Relaxed point defects in In2TeS5 (P1)

Each is one defect in a periodic cell, named by the atoms that it adds and removes. Nearby atoms may have rearranged, and its site needn't be the most stable one. Unless it was free, the lattice is the bulk crystal's, which may come from another functional.

P in place of one S atom (In12PS29Te6, charge -1), loosely relaxed in r2SCAN+rVV10:
48
Lattice="10.0106 5.6549 -0.526 -0.0826 11.6825 -0.2113 -4.9748 -1.1355 11.5164" pbc="T T T"
In 6.79 11.394 -0.374
S 5.554 9.332 -0.3
In 3.365 5.695 -0.17
S 8.935 10.207 1.169
Te 4.574 13.783 1.217
S 5.502 4.292 1.414
Te 1.246 8.069 1.568
S 2.125 10.225 1.571
Te 8.051 8.056 1.665
S 6.551 12.577 1.882
S 3.193 6.758 2.142
S 0.01 1.039 2.326
S 4.559 14.152 3.954
S 1.28 8.363 4.291
S 4.433 9.957 4.435
In 5.777 12.073 4.566
P -1.809 2.699 4.672
S 1.202 4.138 4.699
In 2.508 6.278 4.869
S -2.227 10.041 4.878
In -0.795 0.475 5.166
In 5.962 8.018 5.197
S 4.833 5.885 5.342
S 1.459 11.676 5.322
In 2.556 13.817 5.347
S -1.913 6.01 5.621
In -0.738 8.111 5.701
Te 3.81 10.277 6.992
S 4.656 12.475 6.963
Te 0.415 4.472 7.179
S 1.3 6.651 7.219
Te -2.877 10.488 7.424
S 5.793 9.047 7.549
S -1.874 0.946 7.593
S 2.366 3.218 7.835
S -0.948 9.162 8.012
S 3.795 10.573 9.687
S 0.385 4.787 9.906
S 3.587 6.427 9.972
S -2.916 10.764 10.106
In 4.951 8.418 10.261
S 0.327 12.241 10.27
In 1.664 2.75 10.556
S -3.075 6.55 10.571
In -1.726 8.681 10.728
S 3.925 14.103 10.806
In 4.962 4.642 10.927
S -2.718 2.432 11.333

P in place of one S atom (In12PS29Te6, charge +1), loosely relaxed in r2SCAN+rVV10:
48
Lattice="10.0106 5.6549 -0.526 -0.0826 11.6825 -0.2113 -4.9748 -1.1355 11.5164" pbc="T T T"
In 6.697 11.561 -0.317
In 3.425 5.673 -0.085
In 0.046 11.471 0.021
S 2.102 3.679 0.228
Te 7.343 7.942 0.517
S 8.374 9.938 1.218
S 2.145 10.254 1.417
S 5.52 4.358 1.525
Te 4.52 13.88 1.461
Te 1.313 8.04 1.555
S 6.424 12.539 1.988
S 3.336 6.909 2.144
S -0.484 1.198 2.191
S 4.699 14.288 4.146
S 1.365 8.394 4.24
In -0.592 12.05 4.333
S 4.529 10.014 4.568
S 1.206 4.209 4.73
S -2.09 10.05 4.748
In 5.854 12.155 4.757
In 2.636 6.327 4.881
S 1.723 11.68 4.932
S 5.038 5.994 5.067
In 6.053 8.202 5.311
S -1.802 5.918 5.383
In 2.591 13.879 5.385
In -0.602 8.002 5.682
P -1.495 2.137 6.051
Te -2.968 10.447 7.068
Te 3.824 10.353 7.135
S 4.747 12.518 7.104
Te 0.458 4.556 7.158
S 1.456 6.736 7.197
S -1.76 0.98 7.745
S 5.673 8.954 7.769
S 2.327 3.201 7.871
S -1.097 9.125 7.889
S 3.764 10.698 9.821
S -3.098 10.742 9.921
S 0.452 4.829 10.019
S 3.605 6.415 10.016
In 4.921 8.593 10.417
S 0.135 12.307 10.431
S -3.058 6.452 10.538
In -1.874 8.642 10.47
S 0.627 8.289 10.597
In 1.614 2.72 10.664
S 3.867 13.923 10.813

P in place of one S atom (In12PS29Te6, atomic moments summing to 0.6 μB), loosely relaxed in r2SCAN+rVV10:
48
Lattice="10.0106 5.6549 -0.526 -0.0826 11.6825 -0.2113 -4.9748 -1.1355 11.5164" pbc="T T T"
In 6.993 11.486 -0.269
In 3.611 5.669 -0.025
S 5.623 9.501 0.099
Te 7.997 7.809 1.056
S 8.981 9.957 1.243
Te 4.648 13.784 1.306
Te 1.362 8.09 1.425
S 5.628 4.305 1.47
S 6.683 12.701 2.01
S 3.263 6.81 2.199
S -0.139 0.829 2.328
S 3.045 10.72 2.503
S 7.652 8.162 3.725
S 4.423 14.207 3.936
P 4.187 10.129 4.009
S 1.193 8.244 4.256
S 7.66 15.656 4.524
In 5.726 12.17 4.586
In 5.391 7.893 4.701
S 0.887 4.065 4.899
In 2.311 6.113 4.896
In -1.118 0.566 5.118
S 4.661 5.675 5.233
S 1.111 11.803 5.351
In 2.427 13.826 5.378
In -0.74 8.058 5.751
S -2.153 6.18 6.186
Te 3.351 10.224 6.544
S 4.283 12.395 6.839
S 5.399 9.06 6.952
S 1.308 6.687 7.305
Te 0.413 4.513 7.468
Te -2.778 10.548 7.536
S -2.039 1.068 7.563
S 2.375 3.237 7.908
S -0.673 9.374 7.997
S 3.839 10.567 9.669
S 0.669 4.911 10.127
S 3.849 6.446 10.055
In -1.364 8.496 10.321
S 0.483 12.264 10.329
In 5.102 8.638 10.401
S -2.614 10.659 10.403
S -2.863 6.529 10.514
In 1.84 2.729 10.646
S 4.149 13.991 10.592
S -2.552 2.481 11.04
In -4.898 10.536 11.251

P in place of one S atom (In12PS29Te6, charge +3), loosely relaxed in r2SCAN+rVV10:
48
Lattice="10.0106 5.6549 -0.526 -0.0826 11.6825 -0.2113 -4.9748 -1.1355 11.5164" pbc="T T T"
In 7.439 11.672 -0.062
In 0.571 3.942 0.076
In 0.577 11.488 0.13
In 4.058 5.728 0.221
Te 4.491 13.732 0.635
Te 7.831 7.737 0.688
Te 1.287 8.008 1.004
S 5.916 3.937 1.533
S 2.457 10.153 1.544
S 8.911 5.662 1.615
S 6.081 12.175 2.015
S -0.685 3.689 2.219
S 2.927 6.574 2.25
S 3.694 2.971 3.59
S 7.101 8.034 3.625
In 5.903 13.983 3.833
S 0.7 8.112 4.298
S 1.051 11.781 4.377
S 7.645 15.582 4.577
In -1.391 0.565 4.752
In 2.124 6.148 4.93
S 0.517 4.103 5.097
In 2.28 13.846 5.244
In 5.783 7.564 5.637
P 5.245 10.948 5.565
Te 2.181 10.156 5.815
S 6.646 12.72 5.934
S 4.268 5.726 5.963
In -0.921 7.705 6.107
S 3.733 12.011 6.661
S 5.677 9.588 7.067
S -1.994 0.992 7.364
S 0.955 6.567 7.479
Te 0.32 4.287 7.612
Te -2.809 10.464 7.714
S 2.326 3.047 7.823
S -0.758 9.332 8.052
S 0.955 12.301 10.148
S 4.607 14.014 10.08
S 4.332 6.402 10.214
S 1.083 4.89 10.307
S -2.387 10.94 10.261
S 4.676 10.658 10.439
S -2.342 6.59 10.498
S 1.328 8.526 10.641
In 2.261 14.461 10.619
S -2.059 2.605 10.841
In -1.1 8.801 10.877

P in place of one S atom (In12PS29Te6, charge +2, atomic moments summing to 0.6 μB), loosely relaxed in r2SCAN+rVV10:
48
Lattice="10.0106 5.6549 -0.526 -0.0826 11.6825 -0.2113 -4.9748 -1.1355 11.5164" pbc="T T T"
In 6.789 11.47 -0.192
In 3.693 5.703 0.072
Te 7.871 7.789 1.101
S 8.799 9.972 1.306
Te 4.573 13.869 1.308
S 5.713 4.348 1.446
Te 1.246 8.002 1.398
S 2.869 11.169 2.035
S 6.514 12.626 2.035
S 3.329 6.975 2.247
S -0.098 0.917 2.254
S 7.805 7.999 3.876
P 3.123 10.753 3.944
S 4.499 14.436 3.992
S 0.995 8.318 4.112
S 7.673 15.604 4.299
In 5.389 12.154 4.569
S 0.875 4.277 4.678
In 2.394 6.321 4.697
In -0.808 0.279 4.761
In 2.443 2.469 5.342
S 1.568 11.776 5.267
In -0.959 7.773 5.508
S -2.364 5.849 5.733
In 6.174 7.554 5.68
S 4.426 5.993 6.007
S 4.547 12.54 7.084
S 1.09 6.736 7.172
Te -2.84 10.361 7.33
S -1.763 0.827 7.416
Te 0.362 4.53 7.355
Te 3.941 10.347 7.507
S 6.049 9.262 7.551
S 2.342 3.22 7.727
S -0.888 9.076 7.789
S 0.647 4.802 9.988
S 4.014 10.572 9.957
S 3.785 6.456 10.152
S -2.705 10.601 10.17
In -1.509 8.417 10.26
S 0.406 12.239 10.329
S -2.832 6.369 10.498
In 1.805 2.693 10.62
S 4.095 13.942 10.568
S 0.771 8.184 11.031
S -2.441 2.443 11.243
In -4.794 2.811 11.194
In -4.927 10.465 11.189

One S vacancy (In16S39Te8), relaxed in r2SCAN+rVV10:
63
Lattice="-5.0357 -4.5194 -10.9904 -6.6187 -11.5583 0.4915 -20.0211 -11.3098 1.052" pbc="T T T"
S -19.383 -18.179 -10.073
S -9.613 -12.345 -10.052
In -18.196 -16.075 -10.041
In -24.931 -15.894 -9.795
In -28.236 -21.725 -9.446
Te -13.771 -13.724 -8.943
Te -10.309 -7.987 -8.886
S -16.074 -17.346 -8.508
Te -23.748 -19.514 -8.306
S -22.855 -17.343 -8.259
Te -20.367 -13.7 -8.342
S -11.701 -14.871 -8.202
S -8.3 -9.172 -8.242
S -26.101 -23.072 -7.956
S -21.831 -20.852 -7.71
S -18.416 -14.968 -7.74
S -10.344 -7.619 -6.181
S -13.77 -13.472 -6.092
S -7.151 -6.157 -5.882
S -10.518 -11.912 -5.81
In -12.483 -15.537 -5.71
In -9.188 -9.772 -5.656
S -23.738 -19.215 -5.561
S -20.353 -13.317 -5.646
S -17.228 -11.844 -5.401
S -20.539 -17.585 -5.224
S -13.534 -10.142 -5.18
In -19.19 -15.452 -5.045
In -22.507 -21.284 -4.947
In -12.426 -8.015 -4.901
S -6.957 -10.126 -4.775
In -15.683 -13.778 -4.597
S -23.603 -15.765 -4.505
S -16.891 -15.863 -4.419
In -22.471 -13.642 -4.408
In -25.668 -19.447 -4.04
Te -7.685 -5.629 -3.411
Te -11.268 -11.577 -3.293
S -10.439 -9.381 -3.294
S -13.509 -15.025 -3.022
Te -17.824 -11.394 -2.883
Te -21.295 -17.238 -2.761
S -5.645 -6.863 -2.827
S -20.425 -15.06 -2.717
S -9.309 -12.834 -2.674
S -23.557 -20.764 -2.518
S -15.855 -12.635 -2.293
S -19.384 -18.55 -2.115
S -11.222 -11.262 -0.563
In -6.513 -7.722 -0.498
S -7.723 -5.542 -0.491
S -7.978 -9.706 -0.384
S -4.63 -3.925 -0.393
S -17.838 -11.03 -0.171
S -21.275 -16.966 0.025
In -9.968 -13.31 0.076
S -14.692 -9.612 0.133
S -18.026 -15.284 0.15
In -16.641 -13.156 0.366
S -11.015 -7.859 0.351
In -9.988 -5.686 0.406
In -20.014 -19.023 0.617
S -21.025 -13.495 1.002
